Relaxed point defects in TeLa4O4F2 (I4/mmm)

Each is one defect in a periodic cell, named by the atoms that it adds and removes. Nearby atoms may have rearranged, and its site needn't be the most stable one. Unless it was free, the lattice is the bulk crystal's, which may come from another functional.

One interstitial H atom (F18HLa36O36Te9, charge +1), relaxed in r2SCAN:
100
Lattice="12.2983 0 0 0 12.2983 0 6.1491 6.1491 12.4248" pbc="T T T"
Te 8.215 4.102 -0.001
Te 12.277 4.102 -0.001
Te 0.002 8.201 0.007
Te 4.107 8.171 0.011
Te 8.201 8.195 0.005
Te 4.103 12.281 0.016
Te 12.278 12.286 0.001
Te 4.102 4.052 0.063
La 1.838 2.009 2.025
La 6.356 2.008 2.027
La 10.246 2.047 2.107
La 2.044 6.136 2.11
La 6.157 6.135 2.114
La 10.25 6.156 2.11
La 2.045 10.233 2.1
La 6.154 10.235 2.095
La 10.248 10.239 2.11
H 4.098 2.857 2.397
O 4.098 2.161 3.103
O 8.237 2.038 3.337
O 12.256 2.038 3.336
O 2.042 4.067 3.327
O 6.153 4.067 3.331
O 10.248 4.106 3.332
O 8.196 6.149 3.337
O 12.303 6.15 3.336
O 2.056 8.197 3.329
O 6.146 8.199 3.328
O 10.249 8.201 3.338
O 4.101 10.267 3.329
O 8.186 10.252 3.333
O 12.31 10.252 3.333
O 2.056 12.335 3.32
O 6.144 12.334 3.321
O 10.248 12.281 3.34
O 4.1 6.144 3.355
La 4.101 12.265 4.543
La 8.202 4.111 4.58
La 12.296 4.111 4.577
La 4.094 4.187 4.627
La 4.101 8.214 4.57
La 8.198 8.199 4.575
La 12.302 8.199 4.574
La 8.209 12.279 4.591
La 12.291 12.279 4.59
F 4.099 14.351 6.084
F 6.13 4.119 6.218
F 10.25 4.102 6.22
F 14.362 4.121 6.22
F 8.195 6.148 6.221
F 12.302 6.149 6.22
F 4.099 6.156 6.217
F 6.142 8.207 6.221
F 10.25 8.198 6.225
F 14.356 8.207 6.222
F 4.1 10.294 6.181
F 8.199 10.255 6.225
F 12.297 10.254 6.224
F 6.139 12.294 6.204
F 10.25 12.293 6.227
F 14.359 12.294 6.204
F 8.193 14.348 6.215
F 12.303 14.348 6.213
La 10.25 6.148 7.872
La 6.155 6.154 7.884
La 14.34 6.156 7.885
La 10.249 10.245 7.881
La 6.153 10.251 7.874
La 14.342 10.251 7.873
La 6.158 14.346 7.86
La 10.25 14.343 7.871
La 14.336 14.346 7.86
O 8.202 6.146 9.114
O 12.296 6.147 9.118
O 16.397 6.15 9.11
O 6.152 8.202 9.114
O 10.249 8.198 9.116
O 14.343 8.203 9.116
O 8.201 10.251 9.122
O 12.296 10.251 9.123
O 16.397 10.254 9.096
O 6.154 12.301 9.106
O 10.25 12.293 9.128
O 14.343 12.301 9.107
O 8.199 14.338 9.102
O 12.3 14.339 9.105
O 16.397 14.343 9.065
O 6.153 16.392 9.103
O 10.25 16.39 9.106
O 14.343 16.393 9.105
La 8.203 8.194 10.325
La 12.293 8.196 10.33
La 16.398 8.205 10.319
La 8.195 12.303 10.338
La 12.302 12.303 10.34
La 16.398 12.303 10.315
La 8.204 16.387 10.328
La 12.294 16.387 10.332
La 16.399 16.389 10.309
Te 14.37 18.437 12.421

One interstitial H atom (F18HLa36O36Te9, charge -1), loosely relaxed in r2SCAN:
100
Lattice="12.2983 0 0 0 12.2983 0 6.1491 6.1491 12.4248" pbc="T T T"
Te 0.007 0.003 0
Te 4.11 4.099 0.014
Te 0.012 8.193 -0.001
La 2.038 2.042 2.128
La 6.166 2.042 2.126
La 10.252 2.077 2.088
La 10.252 6.12 2.084
La 2.042 6.162 2.126
La 6.165 6.158 2.122
La 2.075 10.246 2.094
La 6.126 10.251 2.096
La 10.249 10.25 2.191
O 10.253 8.117 3.246
O 8.122 10.248 3.247
O 10.251 12.38 3.249
O 4.103 2.048 3.336
O 8.201 2.048 3.341
O 12.3 2.048 3.341
O 2.05 4.102 3.339
O 6.154 4.101 3.339
O 10.25 4.101 3.345
O 4.105 6.152 3.337
O 8.202 6.151 3.339
O 12.302 6.15 3.339
O 2.051 8.196 3.341
O 6.154 8.195 3.339
O 4.101 10.248 3.344
O 12.378 10.248 3.251
O 2.05 12.3 3.339
O 6.154 12.303 3.339
La 4.102 4.1 4.565
La 8.199 4.099 4.577
La 12.303 4.1 4.575
La 4.103 8.197 4.576
La 8.259 8.257 4.561
La 12.248 8.252 4.562
La 8.258 12.239 4.562
La 12.246 12.242 4.562
La 4.104 12.299 4.573
H 10.254 10.252 4.814
F 6.143 4.101 6.223
F 10.25 4.1 6.234
F 14.359 4.1 6.224
F 4.101 6.141 6.223
F 8.187 6.142 6.226
F 12.314 6.138 6.227
F 6.142 8.182 6.226
F 14.359 8.182 6.228
F 4.102 10.248 6.234
F 6.142 12.311 6.227
F 14.363 12.311 6.228
F 4.105 14.355 6.222
F 8.185 14.357 6.229
F 12.315 14.359 6.229
F 10.253 8.063 6.252
F 8.065 10.247 6.251
F 12.434 10.249 6.254
F 10.251 12.433 6.253
La 10.248 10.246 7.785
La 10.251 6.134 7.877
La 6.154 6.151 7.869
La 14.346 6.151 7.871
La 6.139 10.247 7.877
La 14.363 10.247 7.879
La 6.153 14.345 7.87
La 14.35 14.344 7.868
La 10.252 14.361 7.878
O 8.202 6.15 9.112
O 16.4 6.149 9.106
O 12.299 6.151 9.113
O 6.149 8.197 9.111
O 10.251 8.211 9.08
O 14.349 8.198 9.112
O 8.216 10.249 9.076
O 12.285 10.248 9.078
O 16.401 10.249 9.135
O 6.151 12.296 9.111
O 10.251 12.282 9.077
O 14.349 12.296 9.114
O 8.202 14.345 9.112
O 12.301 14.345 9.113
O 16.4 14.342 9.107
O 6.152 16.397 9.104
O 10.25 16.397 9.137
O 14.349 16.396 9.106
La 8.208 8.215 10.31
La 12.291 8.212 10.314
La 16.399 8.19 10.336
La 8.213 12.283 10.313
La 12.288 12.284 10.316
La 16.401 12.304 10.343
La 8.188 16.397 10.334
La 12.309 16.398 10.334
La 16.402 16.394 10.327
Te 10.251 6.16 12.417
Te 14.341 6.16 12.418
Te 6.163 10.248 12.423
Te 14.333 10.246 12.418
Te 10.256 14.336 12.416
Te 14.334 14.338 12.419

One interstitial H atom (F18HLa36O36Te9, atomic moments summing to 0.5 μB), loosely relaxed in r2SCAN:
100
Lattice="12.2983 0 0 0 12.2983 0 6.1491 6.1491 12.4248" pbc="T T T"
Te 0.002 4.089 0.006
Te 4.095 8.17 0.018
Te 8.198 8.193 0.006
Te 12.301 8.194 0.01
Te 4.063 12.259 0.011
Te 12.297 12.296 0.002
Te 4.076 4.063 0.083
La 6.338 2.01 1.904
La 1.857 2.013 2.03
La 10.224 2.046 2.102
La 2.046 6.137 2.107
La 6.15 6.13 2.117
La 10.242 6.149 2.108
La 2.046 10.238 2.091
La 6.156 10.246 2.099
La 10.246 10.243 2.113
H 4.118 2.869 2.415
O 4.082 2.16 3.113
O 8.25 2.041 3.326
O 12.263 2.039 3.329
O 2.047 4.072 3.328
O 6.131 4.11 3.337
O 10.25 4.107 3.329
O 12.304 6.147 3.333
O 8.197 6.151 3.332
O 2.052 8.2 3.326
O 6.14 8.2 3.333
O 10.252 8.198 3.338
O 8.193 10.247 3.33
O 4.089 10.263 3.33
O 12.315 10.251 3.333
O 2.055 12.338 3.314
O 6.136 12.298 3.312
O 10.251 12.28 3.338
O 4.086 6.152 3.361
La 4.114 12.277 4.524
La 8.186 4.097 4.555
La 12.29 4.11 4.572
La 4.104 4.193 4.63
La 4.097 8.217 4.569
La 8.196 8.198 4.571
La 12.301 8.196 4.57
La 8.193 12.293 4.562
La 12.286 12.279 4.582
F 4.099 14.354 6.096
F 6.135 4.113 6.224
F 10.248 4.098 6.218
F 14.356 4.118 6.219
F 8.194 6.148 6.22
F 4.1 6.162 6.222
F 12.303 6.151 6.22
F 6.141 8.206 6.221
F 10.253 8.196 6.226
F 14.352 8.206 6.22
F 12.297 10.248 6.222
F 4.102 10.296 6.183
F 8.198 10.253 6.221
F 6.137 12.301 6.204
F 10.248 12.295 6.222
F 14.356 12.295 6.201
F 8.191 14.347 6.21
F 12.301 14.347 6.207
La 6.157 6.152 7.886
La 10.259 6.154 7.888
La 14.334 6.162 7.901
La 10.258 10.237 7.894
La 14.337 10.243 7.89
La 6.155 10.253 7.872
La 6.158 14.345 7.867
La 10.249 14.343 7.872
La 14.339 14.344 7.864
O 8.198 6.142 9.117
O 12.297 6.12 9.118
O 16.405 6.143 9.112
O 6.154 8.201 9.11
O 10.222 8.198 9.125
O 14.377 8.201 9.117
O 8.198 10.253 9.122
O 12.297 10.276 9.123
O 16.406 10.258 9.098
O 6.156 12.301 9.107
O 10.242 12.297 9.124
O 14.353 12.304 9.107
O 8.197 14.339 9.105
O 12.299 14.341 9.099
O 16.401 14.343 9.069
O 6.156 16.39 9.108
O 10.242 16.386 9.106
O 14.351 16.388 9.106
La 8.211 8.193 10.323
La 16.391 8.203 10.326
La 8.201 12.298 10.342
La 12.303 12.293 10.331
La 16.396 12.299 10.323
La 8.209 16.39 10.335
La 12.294 16.398 10.326
La 16.396 16.391 10.319
La 12.305 8.193 10.424
Te 14.395 10.287 12.421
Te 14.403 18.396 12.413
